Relaxed structures from a DFT study of the 30° Shockley partial in AlAs (F-43m)

They can include metastable forms and reference structures, such as a clean host or a free molecule. Learned potentials proposed many of the starting structures, and made any amorphous part.

A clean dipole's atoms and cell (144 Al and 144 As atoms), relaxed in r2SCAN:
288
Lattice="21.5712 -19.6931 1.1258 20.265 19.6931 -1.0463 0 0 8.0323" pbc="T T T"
Al 13.346 10.217 -0.376
Al 27.271 10.262 -0.359
As 13.372 12.682 -0.358
Al 18.033 6.941 -0.259
Al 25.004 6.961 -0.285
As 18.011 9.4 -0.284
As 24.968 9.421 -0.297
Al 20.333 10.227 -0.265
As 27.262 12.712 -0.329
Al 15.704 13.498 -0.27
Al 22.66 13.519 -0.252
As 22.691 6.141 -0.24
As 20.343 12.688 -0.24
As 22.703 15.98 -0.186
Al 18.093 16.796 -0.161
Al 20.635 0.405 0.043
As 18.337 -0.427 0.104
Al 13.816 0.399 0.056
Al 18.503 -2.881 0.24
Al 25.484 -2.845 0.235
As 16.204 -3.718 0.335
Al 16.258 -6.178 0.391
As 30.274 -3.589 0.381
Al 11.623 -3.018 0.418
As 13.958 -7.015 0.528
Al 30.262 -6.073 0.492
Al 9.314 -6.204 0.635
As 9.314 -3.752 0.684
Al 9.527 0.42 0.732
Al 4.75 -2.871 0.825
Al 32.63 -2.825 0.848
As 37.333 -3.735 0.932
As 4.871 -0.405 0.96
Al 2.576 0.431 1.006
As 39.827 -0.432 1.088
Al 37.529 0.399 1.143
As 32.78 -0.382 1.235
As 9.822 2.836 1.231
Al 5.079 3.725 1.17
As 37.647 2.865 1.31
Al 7.477 6.999 1.322
Al 33.069 3.74 1.455
As 33.095 6.19 1.487
As 30.762 3.016 1.604
Al 12.193 3.587 1.582
As 12.175 6.07 1.561
Al 28.462 7.019 1.615
As 14.51 9.38 1.648
As 28.437 9.467 1.63
As 26.17 6.154 1.718
Al 14.511 6.911 1.678
As 21.496 9.412 1.742
Al 16.839 10.21 1.718
Al 23.812 10.24 1.717
As 16.86 12.674 1.743
As 23.817 12.702 1.744
Al 26.127 13.536 1.697
As 16.951 2.84 1.809
As 23.942 2.869 1.849
Al 19.278 3.668 1.84
Al 26.246 3.693 1.788
As 19.204 6.125 1.762
Al 21.525 6.953 1.764
Al 19.184 13.504 1.773
As 19.235 15.965 1.842
Al 21.555 16.809 1.834
As 28.636 -0.423 1.906
As 21.83 -0.42 2.041
Al 24.126 0.416 1.993
Al 17.113 0.396 2.075
As 19.68 -3.703 2.248
Al 21.987 -2.871 2.217
As 14.778 -0.439 2.195
As 24.319 -16.798 2.274
Al 19.691 -15.994 2.305
Al 22.068 -12.7 2.345
As 24.399 -6.952 2.339
Al 19.742 -6.159 2.33
As 26.673 -3.67 2.284
Al 15.018 -2.892 2.325
Al 28.998 -2.82 2.314
Al 30.772 0.668 2.29
As 19.752 -13.532 2.365
As 26.715 -13.508 2.369
Al 15.145 -12.727 2.447
As 22.089 -10.239 2.362
Al 17.455 -9.446 2.402
Al 24.41 -9.411 2.372
As 17.434 -6.989 2.385
Al 26.724 -6.124 2.383
As 15.151 -10.279 2.476
As 29.08 -10.227 2.457
As 31.433 -6.94 2.534
Al 12.766 -6.156 2.518
As 12.707 -3.665 2.523
Al 10.495 -9.447 2.594
Al 31.414 -9.418 2.585
As 10.47 -6.993 2.631
Al 8.232 -2.893 2.736
Al 33.778 -6.164 2.763
As 5.907 -3.695 2.806
As 33.825 -3.704 2.841
As 8.465 -0.425 2.815
Al 36.18 -2.897 2.946
Al 6.121 0.426 2.929
As 1.411 -0.417 2.989
As 36.383 -0.441 3.137
Al 40.951 0.413 3.118
Al 34.077 0.363 3.227
As 6.268 2.886 3.165
Al 8.616 3.687 3.235
Al 36.493 3.679 3.336
As 8.654 6.152 3.331
As 34.191 2.847 3.423
Al 10.996 6.936 3.531
Al 31.937 7.003 3.51
As 11.011 9.413 3.493
Al 29.667 3.83 3.64
As 29.608 6.264 3.621
Al 13.345 10.224 3.639
As 13.402 2.776 3.684
As 15.693 6.096 3.708
Al 25.005 6.965 3.728
As 18.008 9.391 3.731
As 24.967 9.422 3.718
Al 27.273 10.25 3.655
As 13.366 12.69 3.66
As 27.259 12.701 3.691
As 27.411 2.868 3.788
Al 15.748 3.634 3.788
Al 22.771 3.683 3.845
As 22.694 6.14 3.773
Al 18.025 6.93 3.758
Al 20.331 10.223 3.751
As 20.344 12.685 3.774
Al 15.7 13.503 3.75
Al 22.661 13.518 3.761
As 22.707 15.98 3.822
Al 27.548 0.392 3.95
As 20.462 2.856 3.862
Al 18.087 16.798 3.861
As 25.245 -0.408 4.04
Al 20.65 0.404 4.02
As 18.357 -0.433 4.053
As 23.158 -3.687 4.249
Al 18.503 -2.886 4.238
As 20.839 -16.815 4.304
Al 23.159 -15.975 4.287
As 23.229 -13.513 4.349
As 20.904 -6.97 4.346
Al 23.222 -6.143 4.338
As 16.206 -3.724 4.312
Al 25.476 -2.852 4.261
Al 13.686 0.382 4.276
As 16.285 -13.55 4.443
Al 18.594 -12.72 4.384
Al 25.552 -12.679 4.373
As 18.608 -10.258 4.408
As 25.587 -10.216 4.388
Al 20.923 -9.429 4.372
As 27.93 -6.917 4.412
Al 16.263 -6.181 4.389
As 30.286 -3.581 4.393
Al 13.98 -9.466 4.48
Al 27.917 -9.387 4.451
As 13.961 -7.017 4.474
Al 30.266 -6.069 4.506
As 11.66 -10.242 4.586
Al 9.309 -6.216 4.664
As 9.292 -3.768 4.737
Al 11.597 -3.015 4.654
Al 4.754 -2.865 4.828
Al 32.664 -2.855 4.851
As 4.897 -0.398 4.908
Al 30.84 0.671 4.878
As 37.325 -3.729 4.958
Al 2.594 0.431 4.98
Al 9.399 0.442 4.955
As 39.802 -0.429 5.121
Al 37.494 0.394 5.182
Al 5.087 3.722 5.175
As 11.572 -0.606 5.268
As 32.974 -0.444 5.269
As 9.786 2.867 5.268
As 37.64 2.86 5.328
Al 7.482 6.99 5.332
Al 33.093 3.751 5.451
As 33.103 6.2 5.497
As 30.803 3.007 5.622
Al 12.171 3.605 5.612
As 12.167 6.082 5.579
Al 28.454 7.019 5.648
As 26.162 6.154 5.732
Al 14.507 6.915 5.693
As 14.51 9.383 5.661
As 28.429 9.463 5.656
Al 16.841 10.209 5.733
Al 23.811 10.236 5.734
Al 26.113 13.523 5.712
As 16.975 2.842 5.823
Al 26.233 3.693 5.778
As 19.211 6.132 5.777
Al 21.53 6.954 5.779
As 21.495 9.412 5.759
As 16.864 12.673 5.756
As 23.806 12.695 5.761
Al 19.189 13.505 5.787
Al 21.569 16.814 5.847
As 28.835 -0.354 5.949
As 23.93 2.867 5.862
Al 19.29 3.678 5.853
As 19.247 15.967 5.855
Al 24.074 0.412 6.023
As 21.776 -0.419 6.066
Al 17.271 0.404 6.069
Al 21.97 -2.869 6.234
As 15.026 -0.471 6.164
As 24.326 -16.799 6.283
Al 19.686 -15.997 6.324
Al 19.731 -6.154 6.348
As 19.66 -3.697 6.266
As 26.701 -3.646 6.297
Al 15.077 -2.933 6.337
Al 29.031 -2.782 6.327
As 19.752 -13.535 6.383
As 26.718 -13.511 6.377
Al 22.068 -12.7 6.362
As 22.093 -10.238 6.379
Al 17.448 -9.435 6.42
Al 24.414 -9.405 6.39
As 17.419 -6.977 6.404
As 24.411 -6.944 6.355
Al 26.737 -6.108 6.399
Al 15.145 -12.701 6.462
As 15.135 -10.244 6.493
As 29.081 -10.234 6.471
Al 12.821 -6.314 6.527
As 12.84 -3.901 6.525
Al 10.489 -9.463 6.614
Al 31.414 -9.422 6.6
As 10.479 -7.018 6.648
As 31.429 -6.942 6.551
Al 33.773 -6.164 6.788
As 5.862 -3.713 6.823
Al 8.162 -2.895 6.757
As 33.811 -3.703 6.88
As 8.181 -0.42 6.879
Al 36.163 -2.89 6.972
As 1.458 -0.412 6.995
Al 5.941 0.456 6.974
Al 40.984 0.41 7.124
As 36.328 -0.43 7.187
As 6.24 2.903 7.191
Al 34.026 0.427 7.307
Al 8.6 3.698 7.266
As 34.188 2.889 7.449
Al 36.498 3.688 7.353
As 8.645 6.158 7.358
Al 31.937 6.988 7.527
As 11.01 9.412 7.511
Al 29.645 3.762 7.636
As 29.618 6.212 7.63
Al 10.992 6.935 7.554
As 13.447 2.809 7.676
As 15.705 6.117 7.72
As 11.627 -0.619 7.799
As 27.376 2.891 7.794
Al 15.772 3.662 7.794
Al 27.582 0.443 7.898
As 20.461 2.856 7.883
Al 22.773 3.684 7.865
As 25.281 -0.4 8.02
As 20.846 -16.816 8.318
Al 23.165 -15.978 8.301
Al 23.225 -6.138 8.349
As 23.164 -3.682 8.256
As 23.231 -13.516 8.364
Al 18.596 -12.717 8.399
Al 25.556 -12.687 8.387
As 18.61 -10.256 8.417
As 25.587 -10.222 8.404
Al 20.925 -9.427 8.385
As 20.907 -6.968 8.355
As 27.927 -6.921 8.428
As 16.286 -13.544 8.452
Al 13.978 -9.465 8.531
Al 27.916 -9.391 8.464
As 11.658 -10.254 8.606

A clean dipole's atoms and cell (142 Al and 142 As atoms), relaxed in r2SCAN:
284
Lattice="21.1589 -19.5199 1.0974 20.406 19.5199 -1.1958 0 0 8.0323" pbc="T T T"
Al 27.308 9.98 -0.554
Al 13.353 10.276 -0.47
As 27.31 12.457 -0.512
As 13.37 12.777 -0.474
As 15.639 6.084 -0.383
Al 24.983 6.815 -0.411
As 17.995 9.346 -0.391
As 24.967 9.265 -0.446
Al 20.333 10.126 -0.389
As 20.372 12.581 -0.382
Al 22.707 13.359 -0.412
Al 15.733 13.481 -0.395
As 22.793 15.811 -0.358
As 22.648 6.052 -0.339
Al 17.98 6.887 -0.343
Al 18.169 16.691 -0.315
As 20.348 2.836 -0.206
Al 22.693 3.604 -0.228
As 18.053 -0.396 0
As 25.062 -0.433 0.028
Al 27.44 0.239 0.043
Al 20.396 0.393 -0.019
Al 13.25 0.254 0.066
As 22.876 -3.658 0.176
Al 25.196 -2.856 0.202
Al 18.244 -2.836 0.174
Al 15.999 -6.082 0.334
As 15.946 -3.643 0.261
As 29.866 -3.5 0.34
Al 29.924 -5.963 0.428
As 13.672 -6.824 0.468
Al 11.415 -2.531 0.521
Al 9.178 -6.158 0.601
As 9.235 -3.703 0.663
Al 32.088 -2.509 0.68
As 36.956 -3.585 0.763
Al 4.723 -2.921 0.787
Al 9.902 0.105 0.772
As 5.024 -0.47 0.88
As 39.554 -0.38 0.891
Al 2.706 0.379 0.949
Al 37.254 0.484 0.949
As 32.372 0.136 1.06
As 37.543 2.919 1.091
Al 5.211 3.632 1.13
As 30.996 2.349 1.246
As 9.906 2.618 1.205
Al 33.027 3.754 1.179
As 32.991 6.173 1.265
Al 7.6 6.859 1.285
Al 28.494 6.616 1.401
As 28.451 9.116 1.434
As 12.188 6.062 1.505
Al 26.172 13.289 1.514
Al 12.15 3.591 1.562
As 26.134 5.997 1.592
Al 14.492 6.935 1.604
As 21.486 9.312 1.619
As 14.507 9.416 1.553
Al 23.818 10.082 1.57
Al 16.847 10.183 1.61
As 23.843 12.532 1.585
As 16.884 12.642 1.615
Al 19.228 13.407 1.631
Al 26.197 3.552 1.713
As 19.15 6.087 1.678
Al 21.489 6.862 1.665
As 19.315 15.859 1.684
Al 21.666 16.645 1.664
As 16.836 2.848 1.756
As 23.855 2.797 1.792
Al 19.179 3.639 1.783
As 21.565 -0.408 2.01
Al 16.875 0.414 1.99
Al 23.909 0.352 2.01
As 14.523 -0.427 2.077
As 28.726 -0.276 2.086
As 24.038 -16.689 2.21
Al 19.45 -15.824 2.245
As 19.402 -3.638 2.192
As 26.388 -3.642 2.236
Al 21.717 -2.847 2.167
As 19.491 -13.379 2.308
As 26.424 -13.435 2.303
Al 21.81 -12.587 2.286
As 21.818 -10.142 2.305
Al 24.139 -9.339 2.313
As 17.157 -6.876 2.338
As 24.122 -6.897 2.281
Al 19.471 -6.081 2.276
Al 26.443 -6.074 2.323
Al 14.794 -2.851 2.268
Al 28.659 -2.65 2.299
Al 14.886 -12.524 2.39
As 28.781 -10.185 2.39
As 14.865 -10.078 2.433
Al 17.188 -9.314 2.352
Al 10.281 -9.419 2.545
Al 31.074 -9.285 2.504
As 31.087 -6.805 2.461
Al 12.517 -6.005 2.492
As 12.472 -3.508 2.51
As 10.286 -6.971 2.593
Al 33.362 -5.868 2.621
As 33.369 -3.32 2.687
Al 8.119 -2.916 2.693
As 5.826 -3.772 2.776
Al 35.799 -2.735 2.774
As 8.552 -0.497 2.776
As 1.504 -0.425 2.95
As 36.03 -0.298 2.95
Al 6.22 0.355 2.897
Al 40.76 0.418 2.907
Al 33.769 0.668 3.066
As 6.363 2.799 3.134
Al 36.466 3.785 3.111
As 34.177 3.047 3.177
Al 8.731 3.496 3.213
Al 29.696 3.125 3.316
As 8.748 5.988 3.302
Al 31.818 6.876 3.288
As 29.659 5.71 3.378
As 11.061 9.382 3.437
Al 11.032 6.903 3.482
Al 27.308 9.98 3.463
Al 13.353 10.276 3.547
As 27.31 12.457 3.504
As 13.37 12.777 3.542
As 13.299 2.717 3.636
As 15.639 6.084 3.633
Al 24.983 6.815 3.606
As 17.995 9.346 3.625
As 24.967 9.265 3.57
Al 20.333 10.126 3.628
As 20.372 12.581 3.634
Al 22.707 13.359 3.604
Al 15.733 13.481 3.621
As 27.325 2.703 3.72
Al 15.636 3.61 3.736
As 22.648 6.052 3.677
Al 17.98 6.887 3.673
As 22.793 15.811 3.658
Al 18.169 16.691 3.701
As 20.348 2.836 3.81
Al 22.693 3.604 3.788
As 18.053 -0.396 4.016
As 25.062 -0.433 4.044
Al 20.396 0.393 3.997
Al 27.44 0.239 4.059
Al 13.251 0.254 4.082
As 20.572 -16.655 4.243
Al 22.897 -15.861 4.225
As 22.876 -3.658 4.192
Al 25.196 -2.856 4.218
Al 18.244 -2.836 4.19
As 22.955 -13.411 4.289
Al 25.277 -12.604 4.31
Al 18.361 -12.545 4.326
As 25.302 -10.152 4.327
Al 20.665 -9.325 4.314
As 20.632 -6.886 4.287
As 27.627 -6.879 4.35
Al 22.951 -6.092 4.278
As 15.946 -3.643 4.277
As 16.046 -13.305 4.383
As 18.348 -10.109 4.352
Al 27.627 -9.339 4.385
Al 15.999 -6.082 4.351
Al 29.924 -5.963 4.444
As 29.866 -3.5 4.356
As 11.423 -10.195 4.537
Al 13.697 -9.292 4.456
As 13.673 -6.824 4.484
Al 11.415 -2.531 4.538
Al 9.178 -6.158 4.618
As 9.235 -3.703 4.679
Al 32.088 -2.509 4.696
As 36.956 -3.585 4.779
Al 4.723 -2.921 4.803
Al 9.902 0.105 4.788
As 5.024 -0.47 4.897
As 39.554 -0.38 4.907
Al 2.706 0.379 4.965
Al 37.254 0.484 4.965
As 32.372 0.136 5.076
As 37.542 2.919 5.107
Al 5.211 3.632 5.146
As 9.906 2.618 5.222
Al 33.027 3.754 5.195
As 30.996 2.349 5.262
As 32.991 6.173 5.281
Al 7.6 6.859 5.301
Al 28.494 6.616 5.417
As 12.188 6.062 5.521
As 28.451 9.116 5.451
Al 26.172 13.289 5.53
Al 12.15 3.591 5.578
As 26.134 5.997 5.608
Al 14.492 6.935 5.62
As 21.486 9.312 5.635
As 14.507 9.416 5.57
Al 23.818 10.082 5.587
Al 16.847 10.183 5.626
As 23.843 12.532 5.601
As 16.884 12.642 5.631
Al 19.228 13.407 5.647
Al 26.197 3.552 5.729
As 19.15 6.087 5.694
Al 21.489 6.862 5.681
As 19.315 15.859 5.7
Al 21.666 16.645 5.68
As 16.836 2.848 5.772
As 23.855 2.797 5.808
Al 19.179 3.639 5.8
As 21.565 -0.408 6.026
Al 16.875 0.414 6.006
Al 23.909 0.352 6.026
As 14.523 -0.427 6.093
As 28.726 -0.276 6.102
As 24.038 -16.689 6.226
As 19.402 -3.638 6.208
Al 21.717 -2.847 6.183
Al 19.45 -15.824 6.261
As 19.491 -13.379 6.324
As 26.424 -13.435 6.319
Al 21.81 -12.587 6.302
As 21.818 -10.142 6.321
Al 24.139 -9.339 6.329
As 24.122 -6.897 6.297
Al 19.471 -6.081 6.292
Al 26.443 -6.074 6.339
As 26.388 -3.642 6.252
Al 14.794 -2.851 6.284
Al 28.659 -2.651 6.315
Al 14.886 -12.524 6.406
As 28.781 -10.185 6.406
As 14.865 -10.078 6.45
Al 17.188 -9.314 6.368
As 17.157 -6.876 6.354
Al 31.074 -9.285 6.52
As 31.087 -6.805 6.477
Al 12.517 -6.005 6.508
As 12.472 -3.508 6.526
Al 10.281 -9.419 6.561
As 10.286 -6.971 6.609
Al 33.362 -5.868 6.637
As 33.369 -3.32 6.703
Al 8.119 -2.916 6.709
As 5.826 -3.772 6.792
Al 35.799 -2.735 6.79
As 8.552 -0.497 6.792
Al 6.22 0.355 6.914
Al 40.76 0.418 6.923
As 1.504 -0.425 6.966
As 36.031 -0.298 6.966
Al 33.769 0.668 7.082
Al 36.466 3.785 7.127
As 6.363 2.799 7.15
As 34.177 3.046 7.193
Al 8.731 3.496 7.229
Al 29.696 3.125 7.332
As 8.748 5.988 7.318
Al 31.818 6.876 7.304
As 29.659 5.71 7.394
Al 11.032 6.903 7.498
As 11.061 9.382 7.453
As 13.299 2.716 7.652
As 27.326 2.703 7.736
Al 15.636 3.61 7.752
Al 22.897 -15.861 8.242
As 20.572 -16.655 8.259
As 22.955 -13.411 8.306
Al 25.277 -12.604 8.326
Al 18.361 -12.545 8.342
As 25.302 -10.152 8.343
Al 20.665 -9.325 8.33
As 20.632 -6.886 8.303
Al 22.952 -6.092 8.294
As 16.046 -13.305 8.399
As 18.348 -10.109 8.369
Al 27.627 -9.339 8.401
As 27.627 -6.879 8.366
Al 13.697 -9.292 8.472
As 11.423 -10.195 8.554

The stacking fault alone (6 Al and 6 As atoms), relaxed in r2SCAN:
12
Lattice="3.4781 0 2.0081 -1.1594 19.6997 -2.0081 0 0 4.0161" pbc="T T T"
Al 1.739 6.979 1.004
As 1.739 9.439 1.004
Al -0.58 13.537 1.004
As -0.58 15.997 1.004
Al 1.739 16.822 1.004
As 1.739 19.289 1.004
Al 0.579 0.415 3.012
As 0.579 2.882 3.012
Al 2.898 3.701 3.012
As 2.898 6.16 3.012
Al 0.579 10.258 3.012
As 0.579 12.718 3.012

A clean dipole's atoms and cell (144 Al and 144 As atoms), relaxed in r2SCAN:
288
Lattice="21.4721 -19.6912 0.9559 20.3673 19.6912 -0.874 0 0 8.0323" pbc="T T T"
As 12.512 9.421 -0.375
Al 14.85 10.232 -0.252
Al 28.768 10.235 -0.311
As 17.217 6.143 -0.204
As 24.185 6.131 -0.174
Al 26.498 6.945 -0.23
Al 19.542 6.952 -0.171
As 19.514 9.41 -0.184
As 26.464 9.402 -0.233
Al 21.834 10.223 -0.18
As 14.877 12.694 -0.226
Al 17.21 13.511 -0.151
Al 24.148 13.498 -0.174
Al 17.286 3.688 -0.138
Al 24.257 3.674 -0.118
As 21.835 12.682 -0.143
As 17.276 15.97 -0.061
As 24.171 15.958 -0.097
Al 15.237 0.418 0.039
Al 22.067 0.4 0.029
Al 19.608 16.806 -0.038
As 12.992 -0.459 0.127
Al 26.907 -2.861 0.224
Al 13.014 -2.923 0.282
As 29.341 -6.95 0.383
As 31.691 -3.597 0.371
Al 10.742 -6.308 0.466
Al 31.67 -6.08 0.474
As 10.777 -3.896 0.472
As 8.4 -7.013 0.594
Al 6.101 -2.9 0.712
Al 34.046 -2.818 0.827
As 6.149 -0.426 0.852
Al 3.91 0.445 0.959
As 41.28 -0.422 1.066
Al 38.979 0.411 1.13
As 34.211 -0.375 1.227
As 4.235 2.889 1.209
Al 6.595 3.689 1.274
As 6.653 6.15 1.375
Al 34.544 3.749 1.478
As 34.585 6.199 1.514
As 32.237 3.021 1.636
Al 8.999 6.938 1.556
Al 11.346 10.269 1.611
As 11.439 2.821 1.666
As 13.706 6.141 1.71
Al 29.954 7.007 1.659
As 29.937 9.454 1.678
As 9.597 -0.613 1.758
Al 13.763 3.682 1.785
Al 27.723 3.681 1.829
As 20.707 6.134 1.844
As 27.662 6.143 1.772
Al 23.025 6.947 1.834
Al 16.039 6.956 1.791
As 16.022 9.416 1.768
As 22.992 9.405 1.824
Al 18.351 10.23 1.822
Al 25.307 10.217 1.784
As 25.299 12.675 1.817
As 30.079 -0.429 1.92
As 18.457 2.862 1.892
As 25.419 2.858 1.895
Al 20.776 3.677 1.904
As 18.365 12.69 1.859
Al 20.688 13.509 1.876
Al 23.059 16.804 1.939
As 23.254 -0.421 2.038
Al 25.561 0.402 2.004
As 20.74 15.97 1.962
As 16.303 -0.414 2.102
Al 11.786 0.406 2.055
Al 18.607 0.41 2.055
As 18.758 -16.817 2.208
Al 21.072 -15.986 2.169
As 21.142 -13.525 2.247
As 21.078 -3.691 2.181
Al 16.437 -2.871 2.211
Al 23.396 -2.875 2.183
Al 16.525 -12.69 2.308
Al 23.464 -12.706 2.255
As 16.529 -10.234 2.333
As 23.489 -10.245 2.283
Al 18.843 -9.421 2.286
Al 25.817 -9.43 2.325
As 18.821 -6.963 2.269
As 25.81 -6.969 2.297
Al 21.138 -6.148 2.251
As 14.138 -3.706 2.309
As 28.097 -3.689 2.272
Al 30.42 -2.83 2.307
Al 32.212 0.668 2.303
Al 14.179 -6.165 2.352
Al 28.139 -6.146 2.367
Al 9.563 -3.015 2.398
As 30.495 -10.275 2.468
Al 11.892 -9.452 2.465
As 11.879 -7.003 2.497
As 32.839 -6.944 2.513
Al 7.239 -6.206 2.614
Al 35.183 -6.157 2.728
As 7.253 -3.754 2.67
Al 7.5 0.417 2.738
As 35.24 -3.696 2.816
Al 37.594 -2.885 2.911
As 2.842 -0.422 2.976
Al 0.55 0.42 3.035
As 37.819 -0.43 3.116
Al 35.517 0.373 3.216
As 7.818 2.827 3.267
As 35.665 2.856 3.446
Al 33.431 6.996 3.543
Al 10.187 3.595 3.607
As 10.181 6.078 3.593
As 12.512 9.419 3.643
Al 31.143 3.824 3.677
As 31.102 6.257 3.664
Al 12.511 6.943 3.696
Al 28.779 10.245 3.702
As 14.942 2.858 3.833
As 28.887 2.859 3.826
As 17.211 6.134 3.814
As 24.191 6.135 3.84
Al 19.538 6.949 3.846
Al 26.502 6.957 3.783
As 19.515 9.409 3.831
As 26.471 9.415 3.782
Al 14.848 10.236 3.765
Al 21.837 10.226 3.837
As 14.868 12.701 3.793
Al 24.164 13.509 3.842
As 21.947 2.858 3.921
Al 17.276 3.677 3.883
Al 24.256 3.677 3.895
As 21.846 12.688 3.872
Al 17.202 13.512 3.869
As 24.218 15.975 3.917
As 26.687 -0.422 4.047
Al 22.093 0.403 4.035
Al 28.992 0.381 3.965
As 17.258 15.972 3.964
Al 19.589 16.804 3.982
As 19.794 -0.419 4.055
Al 15.082 0.41 4.078
As 22.221 -16.81 4.171
Al 17.599 -15.994 4.23
Al 24.55 -15.981 4.18
As 17.606 -3.695 4.214
As 24.574 -3.696 4.214
Al 19.913 -2.874 4.181
Al 26.896 -2.868 4.247
As 12.745 -0.427 4.192
As 17.666 -13.529 4.3
As 24.625 -13.521 4.266
Al 19.981 -12.705 4.263
Al 26.958 -12.705 4.33
As 19.999 -10.243 4.291
As 26.994 -10.241 4.346
Al 22.32 -9.426 4.287
As 15.352 -6.974 4.343
As 22.304 -6.967 4.267
Al 17.661 -6.152 4.279
Al 24.63 -6.153 4.291
Al 12.956 -2.882 4.302
As 13.068 -10.253 4.442
Al 15.373 -9.428 4.353
As 29.344 -6.945 4.399
As 31.706 -3.587 4.382
Al 29.33 -9.422 4.452
Al 10.688 -6.148 4.49
Al 31.675 -6.076 4.487
As 10.644 -3.657 4.503
As 8.393 -6.992 4.609
Al 6.173 -2.898 4.724
Al 34.084 -2.849 4.83
As 6.436 -0.431 4.818
Al 4.094 0.414 4.945
Al 32.282 0.667 4.892
As 41.214 -0.423 5.096
Al 38.917 0.414 5.167
As 4.266 2.872 5.216
As 34.422 -0.442 5.261
Al 6.613 3.679 5.273
As 6.662 6.143 5.379
Al 34.568 3.754 5.479
As 34.593 6.203 5.532
Al 9.003 6.938 5.565
Al 11.346 10.27 5.626
As 11.395 2.791 5.707
As 32.28 2.999 5.656
As 13.694 6.122 5.73
Al 29.948 7.016 5.689
As 29.935 9.46 5.699
Al 13.739 3.657 5.811
Al 27.714 3.686 5.818
As 27.658 6.147 5.784
Al 16.03 6.946 5.807
Al 23.026 6.946 5.848
As 16.018 9.408 5.782
As 22.991 9.403 5.84
Al 18.348 10.225 5.837
Al 25.306 10.213 5.801
As 25.293 12.669 5.838
As 18.462 2.862 5.906
As 25.411 2.859 5.908
Al 20.78 3.677 5.919
As 20.709 6.133 5.859
As 18.367 12.686 5.871
Al 20.69 13.509 5.887
Al 23.064 16.809 5.94
As 30.276 -0.363 5.962
Al 18.622 0.409 6.038
Al 25.528 0.402 6.036
As 20.746 15.97 5.968
As 16.324 -0.42 6.055
As 23.23 -0.424 6.067
As 18.743 -16.815 6.225
Al 21.061 -15.984 6.187
As 21.075 -3.692 6.204
Al 16.437 -2.876 6.21
Al 23.391 -2.877 6.203
As 21.137 -13.523 6.264
Al 16.531 -12.687 6.324
Al 23.459 -12.698 6.272
As 23.49 -10.238 6.299
Al 18.844 -9.42 6.305
Al 25.819 -9.422 6.344
As 18.819 -6.962 6.291
As 25.819 -6.96 6.313
Al 21.136 -6.149 6.27
As 14.139 -3.713 6.286
As 28.122 -3.667 6.284
Al 30.451 -2.793 6.319
Al 11.655 0.392 6.274
As 16.531 -10.231 6.355
Al 11.892 -9.455 6.449
As 11.881 -7.008 6.444
Al 14.183 -6.171 6.351
Al 28.15 -6.131 6.382
As 30.496 -10.276 6.481
As 32.836 -6.943 6.53
Al 7.234 -6.218 6.642
Al 9.535 -3.011 6.635
As 7.23 -3.771 6.724
Al 35.179 -6.155 6.755
As 35.227 -3.695 6.858
Al 37.578 -2.877 6.939
As 2.87 -0.414 6.921
Al 0.571 0.421 7.003
Al 7.366 0.442 6.961
As 37.768 -0.419 7.175
As 9.539 -0.604 7.258
Al 35.467 0.435 7.305
As 7.779 2.862 7.305
As 35.664 2.893 7.475
Al 10.164 3.613 7.638
As 10.173 6.091 7.611
Al 33.426 7.004 7.557
Al 31.121 3.76 7.668
As 31.111 6.211 7.67
Al 12.507 6.947 7.712
As 14.965 2.861 7.845
As 28.853 2.884 7.832
Al 29.027 0.434 7.915
As 21.945 2.855 7.94
As 26.726 -0.412 8.033
As 19.757 -0.416 8.079
As 22.227 -16.81 8.178
Al 24.558 -15.983 8.184
As 17.588 -3.689 8.233
As 24.583 -3.69 8.227
Al 19.899 -2.871 8.198
Al 17.605 -15.987 8.254
As 17.669 -13.524 8.319
As 24.628 -13.523 8.273
Al 19.983 -12.703 8.281
Al 26.963 -12.716 8.339
As 20.003 -10.242 8.308
Al 22.323 -9.424 8.305
As 22.31 -6.965 8.283
Al 17.649 -6.148 8.297
Al 24.634 -6.149 8.306
As 26.995 -10.249 8.36
Al 15.362 -9.424 8.37
As 15.336 -6.966 8.363
As 13.047 -10.231 8.459
Al 29.329 -9.426 8.466
